Relaxed structures: F-43m AlAs(110) on I4/mmm Ca4Bi2O(001)

6 cells of AlAs(110) on 6 of Ca4Bi2O(001), with [1-1-1] along [010]; the film is strained by +2.0% and −3.8% in the plane and +0.4% along its normal. The learned potential PET-MAD placed the film on the substrate, for up to three pairs of terminations. DFT then relaxed up to 6 Å on each side of the interface, with the rest of the substrate held and the rest of the film rigid, and the same atoms of each slab alone.

The strained slab of F-43m AlAs(110) alone (54 Al and 54 As atoms), relaxed in r2SCAN+rVV10:
108
Lattice="9.4436 0 0 0 14.1655 0 0 0 30.24" pbc="T T F"
As 1.168 2.068 6.848
As 4.315 4.429 6.848
As 7.463 6.79 6.848
As 1.167 9.151 6.848
As 4.315 11.512 6.848
As 7.463 13.873 6.848
Al 3.441 2.292 7.541
Al 6.589 4.653 7.541
Al 0.293 7.014 7.541
Al 3.441 9.375 7.541
Al 6.589 11.736 7.541
Al 0.293 14.097 7.54
Al 6.841 0.745 8.992
Al 0.545 3.105 8.992
Al 3.693 5.466 8.992
Al 6.841 7.827 8.992
Al 0.545 10.188 8.992
Al 3.693 12.549 8.992
As 4.426 0.741 9.106
As 7.573 3.102 9.106
As 1.278 5.463 9.106
As 4.426 7.824 9.106
As 7.573 10.185 9.106
As 1.278 12.546 9.106
As 1.267 1.957 11.073
Al 3.688 1.958 11.118
As 4.415 4.318 11.073
Al 6.836 4.319 11.118
Al 0.54 6.68 11.118
As 7.563 6.679 11.073
As 1.267 9.04 11.073
Al 3.688 9.041 11.118
As 4.415 11.401 11.073
Al 6.836 11.402 11.118
Al 0.54 13.762 11.118
As 7.563 13.762 11.073
As 4.43 0.756 13.108
Al 6.84 0.767 13.107
Al 0.544 3.128 13.107
As 7.578 3.117 13.108
As 1.283 5.478 13.108
Al 3.692 5.489 13.107
As 4.43 7.838 13.108
Al 6.84 7.849 13.107
Al 0.544 10.21 13.107
As 7.578 10.199 13.108
As 1.283 12.56 13.108
Al 3.692 12.571 13.107
As 1.283 1.936 15.119
Al 3.692 1.947 15.119
As 4.43 4.297 15.119
Al 6.84 4.308 15.119
Al 0.544 6.669 15.119
As 7.578 6.658 15.119
As 1.283 9.019 15.119
Al 3.692 9.03 15.119
As 4.43 11.38 15.119
Al 6.84 11.391 15.119
As 7.578 13.741 15.119
Al 0.544 13.752 15.119
As 4.43 0.756 17.131
Al 6.84 0.767 17.13
Al 0.544 3.128 17.13
As 7.578 3.117 17.131
As 1.283 5.478 17.131
Al 3.692 5.489 17.13
As 4.43 7.838 17.131
Al 6.84 7.849 17.13
Al 0.544 10.21 17.13
As 7.578 10.199 17.131
As 1.283 12.56 17.131
Al 3.692 12.571 17.13
Al 3.684 1.964 19.117
Al 6.832 4.324 19.117
Al 0.536 6.685 19.117
Al 3.684 9.046 19.117
Al 6.832 11.407 19.117
Al 0.536 13.768 19.117
As 1.266 1.96 19.161
As 4.414 4.321 19.161
As 7.562 6.682 19.161
As 1.266 9.043 19.161
As 4.414 11.404 19.161
As 7.562 13.765 19.161
As 4.425 0.744 21.123
As 7.573 3.105 21.123
As 1.277 5.466 21.123
As 4.425 7.827 21.123
As 7.573 10.188 21.123
As 1.277 12.549 21.123
Al 6.84 0.749 21.247
Al 0.544 3.11 21.247
Al 3.692 5.47 21.247
Al 6.84 7.831 21.247
Al 0.544 10.192 21.247
Al 3.692 12.553 21.247
Al 3.426 2.297 22.681
Al 6.573 4.658 22.681
Al 0.278 7.019 22.681
Al 3.426 9.38 22.681
Al 6.573 11.741 22.681
Al 0.278 14.102 22.681
As 1.16 2.063 23.383
As 4.307 4.424 23.383
As 7.455 6.785 23.383
As 1.16 9.146 23.383
As 4.307 11.507 23.383
As 7.455 13.868 23.383
